Relaxed structures: Fm-3m NaBr(100) on I-42m Ag2ZnSnS4(110)

8 cells of NaBr(100) on 3 of Ag2ZnSnS4(110), with [010] along [001]; the film is strained by +3.1% and −1.8% in the plane and +0.0% along its normal. The learned potential PET-MAD placed the film on the substrate, for up to three pairs of terminations. DFT then relaxed up to 6 Å on each side of the interface, with the rest of the substrate held and the rest of the film rigid, and the same atoms of each slab alone.

The interface (36 Ag, 56 Br, 56 Na, 72 S, 18 Sn and 18 Zn atoms), relaxed in r2SCAN+rVV10:
256
Lattice="-10.2614 6.5093 0 -1.0629 -13.0185 0 0 0 57.6" pbc="T T F"
S -3.169 -7.412 7.074
S -6.235 -0.902 7.074
S -9.301 5.607 7.074
Ag -8.213 -7.285 7.933
Ag -1.017 -7.285 7.933
Ag -4.084 -0.776 7.933
S -1.19 -10.62 8.924
S -4.257 -4.11 8.924
S -7.323 2.399 8.924
Sn -11.202 -6.532 9.063
Sn -4.007 -6.532 9.063
Sn -7.073 -0.023 9.063
S -6.284 -7.493 9.255
S -9.35 -0.983 9.255
S -2.155 -0.983 9.255
Zn -9.543 -3.219 9.693
Zn -2.348 -3.219 9.693
Zn -5.414 3.29 9.693
Ag -2.4 -9.751 10.951
Ag -5.467 -3.241 10.951
Ag -8.533 3.268 10.951
S -4.935 -10.538 11.143
Ag -7.796 -6.585 11.121
Ag -0.6 -6.585 11.121
S -8.001 -4.029 11.143
S -0.806 -4.029 11.143
Ag -3.667 -0.076 11.121
S -3.01 -7.283 11.179
S -6.076 -0.774 11.179
S -9.142 5.736 11.179
S -1.238 -10.683 13.069
S -6.317 -7.346 13.069
Zn -4.129 -6.509 13.069
S -4.304 -4.174 13.069
Sn -9.26 -3.255 13.069
Sn -2.064 -3.255 13.069
S -9.383 -0.837 13.069
S -2.188 -0.837 13.069
Zn -7.195 0 13.069
Zn 0 0 13.069
S -7.37 2.336 13.069
Sn -5.131 3.255 13.069
S -2.948 -7.258 14.948
S -6.014 -0.749 14.948
S -9.08 5.76 14.948
Ag -2.596 -9.764 14.997
Ag -7.727 -6.509 14.997
Ag -0.531 -6.509 14.997
S -8.079 -4.004 15.045
S -0.883 -4.004 15.045
Ag -5.662 -3.255 14.997
Ag -3.598 0 14.997
S -3.95 2.505 15.045
Ag -8.728 3.255 14.997
S -1.186 -10.601 16.924
S -6.369 -7.428 16.924
Sn -4.129 -6.509 16.924
S -4.252 -4.092 16.924
Zn -9.26 -3.255 16.924
Zn -2.064 -3.255 16.924
S -9.435 -0.919 16.924
S -2.239 -0.919 16.924
Sn -7.195 0 16.924
Sn 0 0 16.924
S -7.318 2.418 16.924
Zn -5.131 3.255 16.924
S -8.079 -4.004 18.802
S -0.883 -4.004 18.802
S -3.95 2.505 18.802
Ag -2.596 -9.764 18.851
S -2.948 -7.258 18.899
Ag -7.727 -6.509 18.851
Ag -0.531 -6.509 18.851
Ag -5.662 -3.255 18.851
S -6.014 -0.749 18.899
Ag -3.598 0 18.851
Ag -8.728 3.255 18.851
S -9.08 5.76 18.899
S -1.238 -10.683 20.778
S -6.317 -7.346 20.778
Zn -4.129 -6.509 20.778
S -4.304 -4.174 20.778
Sn -9.26 -3.255 20.778
Sn -2.064 -3.255 20.778
S -9.383 -0.837 20.778
S -2.188 -0.837 20.778
Zn -7.195 0 20.778
Zn 0 0 20.778
S -7.37 2.336 20.778
Sn -5.131 3.255 20.778
Ag -2.596 -9.764 22.705
S -2.948 -7.258 22.657
Ag -7.727 -6.509 22.705
Ag -0.531 -6.509 22.705
Ag -5.662 -3.255 22.705
S -6.014 -0.749 22.657
Ag -3.598 0 22.705
Ag -8.728 3.255 22.705
S -9.08 5.76 22.657
S -8.079 -4.004 22.753
S -0.883 -4.004 22.753
S -3.95 2.505 22.753
S -1.186 -10.601 24.632
S -6.369 -7.428 24.632
Sn -4.129 -6.509 24.632
S -4.252 -4.092 24.632
Zn -9.26 -3.255 24.632
Zn -2.064 -3.255 24.632
S -9.435 -0.919 24.632
S -2.239 -0.919 24.632
Sn -7.195 0 24.632
Sn 0 0 24.632
S -7.318 2.418 24.632
Zn -5.131 3.255 24.632
Ag -2.755 -9.656 26.405
S -8.027 -4.071 26.381
S -3.955 2.302 26.386
S -0.942 -4.086 26.471
S -2.86 -7.175 26.595
S -5.999 -0.771 26.616
S -9.063 5.667 26.575
Ag -7.628 -6.579 26.743
Ag -5.602 -3.319 26.677
Ag -8.774 3.061 26.654
Ag -3.363 -0.197 26.866
Ag -10.434 -0.028 26.901
Zn -4.45 -6.435 28.049
Zn -0.313 0.025 28.036
Zn -7.547 0.016 28.112
S -1.349 -10.717 28.287
Sn -9.241 -3.559 28.416
Sn -4.979 3.109 28.43
Sn -1.921 -3.441 28.615
S -7.325 2.254 28.58
S -6.313 -7.511 28.685
S -4.308 -4.229 28.677
S -9.317 -1.16 28.924
S -2.119 -1.015 28.933
S -8.46 -5.157 29.931
S -0.785 -4.831 30.09
Ag -6.225 -4.22 30.165
Ag -2.743 -10.74 30.293
S -4.077 2.207 30.393
Ag -8.863 2.799 30.42
Br -1.074 -10.819 32.532
Br -9.027 4.557 32.493
Na -8.601 -5.896 32.639
Na -9.622 -1.82 32.607
Br -7.977 0.615 32.592
Na -6.105 2.85 32.625
Br -6.07 -7.499 32.758
Na -0.574 -4.375 32.835
Br -6.91 -3.418 32.78
Br -2.999 -2.723 32.753
Na -1.343 -0.402 32.8
Na -3.69 -9.209 32.9
Br -1.954 -6.931 32.853
Na -4.338 -5.233 32.889
Na -5.431 -1.012 32.89
Br -3.733 1.156 33.291
Br -8.631 -5.947 35.634
Br -9.582 -1.929 35.642
Na -8.048 0.541 35.646
Na -0.941 -10.837 35.677
Na -6.052 -7.578 35.701
Na -1.888 -6.819 35.746
Na -2.941 -2.696 35.714
Br -10.608 2.153 35.72
Br -6.503 2.982 35.692
Na -9.007 4.561 35.682
Br -3.471 -9.22 35.815
Br -4.466 -5.158 35.779
Na -7.03 -3.548 35.752
Br -5.527 -1.11 35.818
Br -1.247 -0.354 35.763
Na -3.948 1.335 35.957
Na -3.45 -9.236 38.694
Br -6.015 -7.608 38.694
Br -1.902 -6.795 38.694
Na -8.581 -5.981 38.694
Na -4.467 -5.167 38.694
Br -11.146 -4.354 38.694
Br -7.032 -3.54 38.694
Br -2.919 -2.726 38.694
Na -9.598 -1.913 38.694
Na -5.484 -1.099 38.694
Na -1.37 -0.285 38.694
Br -8.049 0.528 38.694
Br -3.936 1.342 38.694
Na -10.615 2.156 38.694
Na -6.501 2.969 38.694
Br -9.066 4.597 38.694
Br -3.45 -9.236 41.64
Na -6.015 -7.608 41.64
Na -1.902 -6.795 41.64
Br -8.581 -5.981 41.64
Br -4.467 -5.167 41.64
Na -11.146 -4.354 41.64
Na -7.032 -3.54 41.64
Na -2.919 -2.726 41.64
Br -9.598 -1.913 41.64
Br -5.484 -1.099 41.64
Br -1.37 -0.285 41.64
Na -8.049 0.528 41.64
Na -3.936 1.342 41.64
Br -10.615 2.156 41.64
Br -6.501 2.969 41.64
Na -9.066 4.597 41.64
Na -3.45 -9.236 44.586
Br -6.015 -7.608 44.586
Br -1.902 -6.795 44.586
Na -8.581 -5.981 44.586
Na -4.467 -5.167 44.586
Br -11.146 -4.354 44.586
Br -7.032 -3.54 44.586
Br -2.919 -2.726 44.586
Na -9.598 -1.913 44.586
Na -5.484 -1.099 44.586
Na -1.37 -0.285 44.586
Br -8.049 0.528 44.586
Br -3.936 1.342 44.586
Na -10.615 2.156 44.586
Na -6.501 2.969 44.586
Br -9.066 4.597 44.586
Br -3.449 -9.236 47.517
Br -8.579 -5.982 47.517
Br -4.466 -5.168 47.517
Br -9.596 -1.914 47.517
Br -5.483 -1.1 47.517
Br -1.369 -0.286 47.517
Br -10.613 2.155 47.517
Br -6.5 2.969 47.517
Na -6.004 -7.607 47.552
Na -1.89 -6.793 47.552
Na -11.134 -4.353 47.552
Na -7.021 -3.539 47.552
Na -2.907 -2.725 47.552
Na -8.037 0.529 47.552
Na -3.924 1.343 47.552
Na -9.055 4.598 47.552
Na -3.443 -9.24 50.411
Na -8.574 -5.985 50.411
Na -4.46 -5.172 50.411
Na -9.591 -1.917 50.411
Na -5.477 -1.103 50.411
Na -1.364 -0.29 50.411
Na -10.608 2.151 50.411
Na -6.494 2.965 50.411
Br -6.011 -7.614 50.54
Br -1.897 -6.8 50.54
Br -11.141 -4.359 50.54
Br -7.027 -3.546 50.54
Br -2.914 -2.732 50.54
Br -8.044 0.523 50.54
Br -3.931 1.336 50.54
Br -9.061 4.591 50.54

The strained slab of Fm-3m NaBr(100) alone (56 Br and 56 Na atoms), relaxed in r2SCAN+rVV10:
112
Lattice="-10.2614 6.5093 0 -1.0629 -13.0185 0 0 0 32" pbc="T T F"
Br -6.015 -7.608 7.107
Br -1.902 -6.79 7.101
Br -11.142 -4.345 7.106
Br -7.032 -3.54 7.103
Br -2.918 -2.72 7.104
Br -8.049 0.527 7.103
Br -3.933 1.344 7.106
Br -9.067 4.602 7.108
Na -3.448 -9.231 7.237
Na -8.574 -5.98 7.236
Na -4.463 -5.166 7.233
Na -9.598 -1.919 7.234
Na -5.482 -1.099 7.238
Na -1.362 -0.283 7.239
Na -10.609 2.158 7.234
Na -6.493 2.964 7.235
Na -0.887 -10.858 10.08
Br -3.455 -9.228 10.124
Na -6.017 -7.603 10.084
Na -1.903 -6.789 10.081
Br -8.584 -5.974 10.123
Br -4.473 -5.159 10.121
Br -0.359 -4.345 10.121
Na -7.035 -3.538 10.082
Na -2.914 -2.72 10.079
Br -9.604 -1.905 10.122
Br -5.492 -1.095 10.124
Br -1.377 -0.276 10.126
Na -8.048 0.531 10.083
Na -3.935 1.349 10.081
Br -6.506 2.974 10.123
Na -9.065 4.601 10.085
Br -0.89 -10.851 13.053
Na -3.456 -9.224 13.053
Br -6.021 -7.597 13.053
Br -1.907 -6.783 13.053
Na -8.586 -5.969 13.053
Na -4.472 -5.156 13.053
Na -0.359 -4.342 13.053
Br -7.038 -3.528 13.053
Br -2.924 -2.715 13.053
Na -9.603 -1.901 13.053
Na -5.489 -1.087 13.053
Na -1.376 -0.274 13.053
Br -8.055 0.54 13.053
Br -3.941 1.354 13.053
Na -6.506 2.981 13.053
Br -9.072 4.608 13.053
Na -0.89 -10.851 15.999
Br -3.456 -9.224 15.999
Na -6.021 -7.597 15.999
Na -1.907 -6.783 15.999
Br -8.586 -5.969 15.999
Br -4.472 -5.156 15.999
Br -0.359 -4.342 15.999
Na -7.038 -3.528 15.999
Na -2.924 -2.715 15.999
Br -9.603 -1.901 15.999
Br -5.489 -1.087 15.999
Br -1.376 -0.274 15.999
Na -8.055 0.54 15.999
Na -3.941 1.354 15.999
Br -6.506 2.981 15.999
Na -9.072 4.608 15.999
Br -0.89 -10.851 18.945
Na -3.456 -9.224 18.945
Br -6.021 -7.597 18.945
Br -1.907 -6.783 18.945
Na -8.586 -5.969 18.945
Na -4.472 -5.156 18.945
Na -0.359 -4.342 18.945
Br -7.038 -3.528 18.945
Br -2.924 -2.715 18.945
Na -9.603 -1.901 18.945
Na -5.489 -1.087 18.945
Na -1.376 -0.274 18.945
Br -8.055 0.54 18.945
Br -3.941 1.354 18.945
Na -6.506 2.981 18.945
Br -9.072 4.608 18.945
Br -3.454 -9.225 21.875
Na -6.009 -7.595 21.911
Na -1.895 -6.782 21.911
Br -8.585 -5.97 21.875
Br -4.471 -5.156 21.875
Na -11.14 -4.341 21.911
Br -0.357 -4.343 21.875
Na -7.026 -3.527 21.911
Na -2.912 -2.713 21.911
Br -9.602 -1.902 21.875
Br -5.488 -1.088 21.875
Br -1.374 -0.274 21.875
Na -8.043 0.541 21.911
Na -3.929 1.355 21.911
Br -6.505 2.98 21.875
Na -9.06 4.609 21.911
Na -3.449 -9.228 24.769
Na -8.58 -5.974 24.769
Na -4.466 -5.16 24.769
Na -9.597 -1.905 24.769
Na -5.483 -1.092 24.769
Na -1.369 -0.278 24.769
Na -10.614 2.163 24.769
Na -6.5 2.977 24.769
Br -6.016 -7.602 24.899
Br -1.902 -6.789 24.899
Br -11.147 -4.348 24.899
Br -7.033 -3.534 24.899
Br -2.919 -2.72 24.899
Br -8.05 0.534 24.899
Br -3.936 1.348 24.899
Br -9.067 4.603 24.899
